Relaxed structures: ZnS0.25Se0.75/ZnSe on ZnSe(001)

Each layer is strained to the substrate's lattice, and an alloy is one quasirandom cell.

A superlattice of the two layers (S6Se42Zn48), relaxed in r2SCAN:
96
Lattice="7.9861 0 0 0 7.9861 0 0 0 33.4053" pbc="T T T"
Zn 0.003 3.991 0.639
Zn 0.062 0.004 0.694
Zn 3.916 0.018 0.725
Zn 3.978 3.978 0.669
Se 5.996 0.006 2.042
Se 5.997 3.984 2.05
S 1.976 0.013 2.06
Se 1.978 3.99 2.065
Zn 1.928 1.94 3.421
Zn 5.991 5.993 3.435
Zn 1.981 6.06 3.389
Zn 6.055 1.989 3.462
S 0.007 1.985 4.786
Se 3.982 1.987 4.772
Se 0.005 5.998 4.825
Se 3.976 5.998 4.812
Zn 0.003 3.912 6.138
Zn 3.993 0.02 6.201
Zn 7.981 0.077 6.155
Zn 3.982 3.971 6.188
Se 1.983 0.035 7.579
Se 5.998 0.036 7.585
Se 1.981 3.955 7.577
Se 5.998 3.958 7.582
Zn 1.987 5.987 8.92
Zn 5.996 5.996 8.94
Zn 1.993 1.994 9.04
Zn 5.984 1.99 9.057
S 0.007 1.983 10.32
S 3.978 1.984 10.32
Se 0.009 5.999 10.335
Se 3.981 6 10.333
Zn 0.006 3.92 11.633
Zn 3.983 3.915 11.642
Zn 0.057 0.069 11.682
Zn 3.922 0.077 11.692
S 1.983 0.041 13.033
Se 5.992 0.035 13.026
Se 1.988 3.962 13.047
Se 5.995 3.954 13.036
Zn 1.993 6.062 14.327
Zn 1.93 1.935 14.436
Zn 5.99 5.994 14.378
Zn 6.063 1.987 14.488
S 0.017 1.984 15.803
Se 3.983 1.985 15.793
Se 0.013 6 15.767
Se 3.979 6.003 15.766
Zn 0.005 0.047 17.141
Zn 0.02 3.945 17.121
Zn 3.982 3.997 17.168
Zn 3.997 7.983 17.196
Se 6.008 3.988 18.545
Se 1.986 0.005 18.579
Se 6.009 0.005 18.576
Se 1.988 3.987 18.573
Zn 2 1.997 19.989
Zn 5.998 2.005 19.98
Zn 1.988 5.988 19.979
Zn 6.01 5.981 19.97
Se 0.004 1.999 21.399
Se 4.001 1.999 21.391
Se 0.004 5.987 21.401
Se 4.001 5.987 21.375
Zn 0.005 0.001 22.808
Zn 0.006 3.992 22.811
Zn 3.999 3.997 22.799
Zn 4 7.981 22.796
Se 2.005 -0.001 24.213
Se 5.993 -0.001 24.212
Se 2.005 3.993 24.214
Se 5.993 3.993 24.213
Zn 2.001 1.997 25.625
Zn 5.993 1.996 25.622
Zn 2.001 5.988 25.624
Zn 5.993 5.989 25.62
Se 0.001 1.999 27.036
Se 3.999 1.999 27.035
Se 0.001 5.987 27.033
Se 3.999 5.987 27.032
Zn 4.002 3.994 28.447
Zn 0 7.984 28.442
Zn 3.996 7.985 28.439
Zn 7.979 3.995 28.451
Se 2 3.999 29.849
Se 2 7.98 29.844
Se 5.988 3.999 29.878
Se 5.988 7.983 29.852
Zn 1.998 1.995 31.238
Zn 5.983 1.983 31.268
Zn 2.005 5.991 31.269
Zn 5.977 6.007 31.29
Se 0.01 1.983 32.66
Se 3.976 1.982 32.671
Se 0.01 6.006 32.669
Se 3.979 6.006 32.703
